Relaxed structures: I4/mcm Ta2Si(101) on Fm-3m MgO(100)

3 cells of Ta2Si(101) on 8 of MgO(100), with [010] along [011]; the film is strained by −0.8% and −3.8% in the plane and +1.8% along its normal. The learned potential PET-MAD placed the film on the substrate, for up to three pairs of terminations. DFT then relaxed up to 6 Å on each side of the interface, with the rest of the substrate held and the rest of the film rigid, and the same atoms of each slab alone.

The interface (72 Mg, 72 O, 18 Si and 36 Ta atoms), relaxed in r2SCAN+rVV10:
198
Lattice="-5.9181 0 0 -2.9591 -11.8363 0 0 0 43.2" pbc="T T F"
O -7.4 -10.357 6.888
O -4.441 -10.357 6.888
Mg -5.921 -8.878 6.904
Mg -2.962 -8.878 6.904
O -7.4 -7.398 6.888
O -4.441 -7.398 6.888
Mg -5.921 -5.918 6.904
Mg -2.962 -5.918 6.904
O -4.441 -4.439 6.888
O -1.482 -4.439 6.888
Mg -5.921 -2.959 6.904
Mg -2.962 -2.959 6.904
O -4.441 -1.48 6.888
O -1.482 -1.48 6.888
Mg -2.962 0 6.904
Mg -0.003 0 6.904
Mg -7.4 -10.357 8.992
Mg -4.441 -10.357 8.992
O -5.921 -8.878 9.011
O -2.962 -8.878 9.011
Mg -7.4 -7.398 8.992
Mg -4.441 -7.398 8.992
O -5.921 -5.919 9.011
O -2.962 -5.919 9.011
Mg -4.441 -4.439 8.992
Mg -1.482 -4.439 8.992
O -5.921 -2.96 9.011
O -2.962 -2.96 9.011
Mg -4.441 -1.48 8.992
Mg -1.482 -1.48 8.992
O -2.962 -0.001 9.011
O -0.003 -0.001 9.011
O -7.399 -10.357 11.104
O -4.44 -10.357 11.104
Mg -5.92 -8.878 11.087
Mg -2.961 -8.878 11.087
O -7.399 -7.398 11.104
O -4.44 -7.398 11.104
Mg -5.92 -5.919 11.087
Mg -2.961 -5.919 11.087
O -4.44 -4.439 11.104
O -1.481 -4.439 11.104
Mg -5.92 -2.959 11.087
Mg -2.961 -2.959 11.087
O -4.44 -1.48 11.104
O -1.481 -1.48 11.104
Mg -2.961 0 11.087
Mg -0.002 0 11.087
Mg -7.398 -10.357 13.187
Mg -4.439 -10.357 13.187
O -5.918 -8.877 13.187
O -2.959 -8.877 13.187
Mg -7.398 -7.398 13.187
Mg -4.439 -7.398 13.187
O -5.918 -5.918 13.187
O -2.959 -5.918 13.187
Mg -4.439 -4.439 13.187
Mg -1.48 -4.439 13.187
O -5.918 -2.959 13.187
O -2.959 -2.959 13.187
Mg -4.439 -1.48 13.187
Mg -1.48 -1.48 13.187
O -2.959 0 13.187
O 0 0 13.187
O -7.398 -10.357 15.279
O -4.439 -10.357 15.279
Mg -5.918 -8.877 15.279
Mg -2.959 -8.877 15.279
O -7.398 -7.398 15.279
O -4.439 -7.398 15.279
Mg -5.918 -5.918 15.279
Mg -2.959 -5.918 15.279
O -4.439 -4.439 15.279
O -1.48 -4.439 15.279
Mg -5.918 -2.959 15.279
Mg -2.959 -2.959 15.279
O -4.439 -1.48 15.279
O -1.48 -1.48 15.279
Mg -2.959 0 15.279
Mg 0 0 15.279
Mg -7.398 -10.357 17.372
Mg -4.439 -10.357 17.372
O -5.918 -8.877 17.372
O -2.959 -8.877 17.372
Mg -7.398 -7.398 17.372
Mg -4.439 -7.398 17.372
O -5.918 -5.918 17.372
O -2.959 -5.918 17.372
Mg -4.439 -4.439 17.372
Mg -1.48 -4.439 17.372
O -5.918 -2.959 17.372
O -2.959 -2.959 17.372
Mg -4.439 -1.48 17.372
Mg -1.48 -1.48 17.372
O -2.959 0 17.372
O 0 0 17.372
O -4.441 -1.489 19.449
Mg -5.922 -11.833 19.454
O -7.4 -10.343 19.463
O -4.439 -10.343 19.462
Mg -5.915 -8.869 19.474
Mg -2.962 -8.868 19.474
O -7.397 -7.39 19.49
O -4.438 -7.391 19.489
Mg -5.916 -5.922 19.484
Mg -2.961 -5.92 19.482
O -1.48 -4.454 19.481
O -4.44 -4.45 19.488
Mg -5.925 -2.965 19.467
Mg -2.958 -2.967 19.468
O -1.484 -1.487 19.457
Mg -0.003 0 19.454
O -5.925 -11.83 21.511
Mg -7.41 -10.352 21.547
Mg -4.435 -10.369 21.544
Mg -4.442 -1.492 21.515
Mg -1.493 -1.467 21.544
O -0.009 -0.005 21.512
O -5.922 -8.861 21.594
O -2.953 -8.858 21.599
Mg -7.396 -7.405 21.586
Mg -4.432 -7.392 21.624
O -5.911 -5.931 21.646
O -2.96 -5.924 21.641
Mg -4.445 -4.429 21.586
Mg -1.479 -4.439 21.591
O -5.928 -2.965 21.562
O -2.961 -2.972 21.569
O -4.441 -1.495 23.502
Mg -5.996 -11.831 23.594
O -7.419 -10.381 23.623
O -4.434 -10.425 23.589
O -1.466 -4.421 23.601
Mg -5.86 -0.014 23.603
Mg -5.868 -8.97 23.677
O -4.406 -7.372 23.735
Mg -5.964 -2.885 23.677
Mg -2.933 -2.883 23.724
O -1.515 -1.384 23.721
Mg -3.026 -8.984 23.762
Mg -5.929 -5.901 23.824
Mg -2.958 -5.893 23.764
O -7.367 -7.507 23.94
O -4.469 -4.369 23.898
Ta -7.276 -7.857 26.054
Ta -4.439 -4.114 26.066
Ta -1.531 -0.225 26.087
Si -5.283 -1.59 26.198
Si -5.318 -9.496 26.297
Si -2.354 -5.473 26.367
Ta -7.368 -11 26.548
Ta -4.361 -7.098 26.553
Ta -1.43 -3.123 26.746
Ta -3.285 -9.494 27.888
Ta -6.233 -5.579 27.917
Ta -3.333 -1.578 27.921
Si -5.383 -11.013 28.281
Si -2.418 -7.088 28.288
Si -5.348 -3.153 28.305
Ta -6.294 -8.643 28.63
Ta -0.378 -0.753 28.573
Ta -3.334 -4.724 28.677
Ta -7.37 -11.074 29.955
Ta -4.405 -7.129 29.97
Ta -1.438 -3.168 29.96
Si -2.366 -8.689 30.261
Si -5.338 -4.741 30.278
Si -2.362 -0.783 30.256
Ta -4.37 -10.254 30.598
Ta -7.336 -6.317 30.602
Ta -4.374 -2.362 30.595
Ta -6.26 -8.703 31.918
Ta -3.301 -4.758 31.918
Ta -0.342 -0.812 31.918
Si -8.304 -10.25 32.278
Si -5.345 -6.305 32.278
Si -2.386 -2.359 32.278
Ta -6.255 -11.792 32.611
Ta -3.295 -7.846 32.611
Ta -6.254 -3.901 32.611
Ta -4.399 -10.249 33.923
Ta -7.358 -6.303 33.923
Ta -4.399 -2.358 33.923
Si -8.271 -11.824 34.206
Si -5.312 -7.878 34.206
Si -2.353 -3.933 34.206
Ta -7.358 -9.401 34.574
Ta -4.399 -5.455 34.574
Ta -1.44 -1.51 34.574
Ta -6.273 -11.777 35.794
Ta -3.313 -7.832 35.794
Ta -6.273 -3.887 35.794
Ta -3.343 -10.815 36.329
Ta -6.302 -6.87 36.329
Ta -3.343 -2.924 36.329
Si -5.415 -9.353 36.427
Si -2.456 -5.407 36.427
Si -5.415 -1.462 36.427

The strained slab of I4/mcm Ta2Si(101) alone (18 Si and 36 Ta atoms), relaxed in r2SCAN+rVV10:
54
Lattice="-5.9181 0 0 -2.9591 -11.8363 0 0 0 24" pbc="T T F"
Si -5.323 -9.456 6.807
Si -2.364 -5.51 6.807
Si -5.323 -1.565 6.807
Ta -7.429 -8.027 6.9
Ta -4.471 -4.082 6.9
Ta -1.512 -0.136 6.9
Ta -7.382 -11.008 7.409
Ta -4.423 -7.063 7.409
Ta -1.464 -3.117 7.409
Ta -3.376 -9.5 8.654
Ta -6.335 -5.554 8.654
Ta -3.376 -1.609 8.654
Si -5.426 -11.031 9.045
Si -2.467 -7.085 9.045
Si -5.426 -3.14 9.045
Ta -6.322 -8.643 9.293
Ta -3.363 -4.697 9.293
Ta -0.404 -0.752 9.293
Ta -7.418 -11.055 10.691
Ta -4.459 -7.11 10.691
Ta -1.5 -3.165 10.691
Si -2.401 -8.661 10.976
Si -5.36 -4.716 10.976
Si -2.401 -0.77 10.976
Ta -4.42 -10.224 11.326
Ta -7.379 -6.279 11.326
Ta -4.42 -2.333 11.326
Ta -6.302 -8.669 12.636
Ta -3.343 -4.723 12.636
Ta -0.384 -0.778 12.636
Si -8.346 -10.216 12.997
Si -5.386 -6.27 12.997
Si -2.428 -2.325 12.997
Ta -6.296 -11.757 13.329
Ta -3.337 -7.812 13.329
Ta -6.296 -3.867 13.329
Ta -4.441 -10.214 14.641
Ta -7.4 -6.269 14.641
Ta -4.441 -2.324 14.641
Si -8.312 -11.789 14.924
Si -5.353 -7.844 14.924
Si -2.394 -3.898 14.924
Ta -7.399 -9.366 15.293
Ta -4.44 -5.421 15.293
Ta -1.481 -1.475 15.293
Ta -6.314 -11.743 16.513
Ta -3.355 -7.797 16.513
Ta -6.314 -3.852 16.513
Ta -3.384 -10.781 17.048
Ta -6.343 -6.835 17.048
Ta -3.384 -2.89 17.048
Si -5.457 -9.318 17.145
Si -2.498 -5.373 17.145
Si -5.457 -1.427 17.145
